Relaxed point defects in Ta3Zr9Pd32Al14 (R3m)

Each is one defect in a periodic cell, named by the atoms that it adds and removes. Nearby atoms may have rearranged, and its site needn't be the most stable one. Unless it was free, the lattice is the bulk crystal's, which may come from another functional.

One interstitial H atom (Al14HPd32Ta3Zr9), relaxed in r2SCAN with the lattice free:
59
Lattice="4.3364 7.5109 0 0 -15.0218 0 0 -25.0363 -14.1472" pbc="T T T"
Al 2.139 -28.81 -14.092
Al 4.333 -25.011 -14.092
Al 2.19 -21.3 -14.092
Pd 4.333 -22.537 -13.066
Pd 1.557 -34.154 -13.003
Pd 4.333 -29.346 -13.003
Pd 2.772 -26.643 -13.003
Ta 2.626 -31.566 -12.721
Ta 1.703 -24.055 -12.721
Ta 4.333 -19.5 -12.721
Pd 2.015 -28.882 -11.469
Pd 4.333 -24.868 -11.469
Pd 2.314 -21.371 -11.469
Pd 4.333 -17.529 -10.787
Al 2.158 -26.288 -10.639
Al 4.333 -22.537 -10.592
Al 2.171 -18.777 -10.639
Al 4.333 -15.033 -10.639
Pd 4.333 -12.522 -10.554
Pd 2.284 -23.72 -9.846
Pd 4.333 -20.17 -9.846
Pd 2.046 -16.209 -9.846
Zr 1.785 -21.065 -8.551
Zr 2.545 -13.554 -8.551
Zr 4.333 -10.457 -8.551
Pd 1.509 -25.914 -8.247
Pd 2.82 -18.403 -8.247
Pd 4.333 -15.782 -8.247
Pd 4.333 -7.515 -8.127
Al 2.164 -23.789 -7.09
Al 4.333 -20.032 -7.09
Al 2.166 -16.278 -7.09
H 4.333 -12.522 -7.049
Pd 4.333 -17.529 -6.033
Pd 1.514 -14.149 -5.924
Pd 4.333 -9.268 -5.924
Pd 2.815 -6.638 -5.924
Zr 1.771 -19.008 -5.625
Zr 4.333 -14.571 -5.625
Zr 2.558 -11.497 -5.625
Pd 2.297 -16.354 -4.359
Pd 2.032 -8.843 -4.359
Pd 4.333 -4.858 -4.359
Pd 4.333 -12.522 -3.592
Al 2.166 -13.773 -3.521
Al 4.333 -10.02 -3.521
Al 2.163 -6.262 -3.521
Al 4.333 -2.508 -3.514
Pd 4.333 -7.515 -3.408
Pd 2.038 -11.197 -2.673
Pd 2.291 -3.686 -2.673
Pd 4.333 -0.15 -2.673
Zr 2.567 -8.534 -1.401
Zr 4.333 -5.476 -1.401
Zr 1.762 -1.024 -1.401
Pd 1.542 -5.903 -1.096
Pd 2.788 1.608 -1.096
Pd 4.333 4.284 -1.096
Pd 4.333 -2.508 -1.004
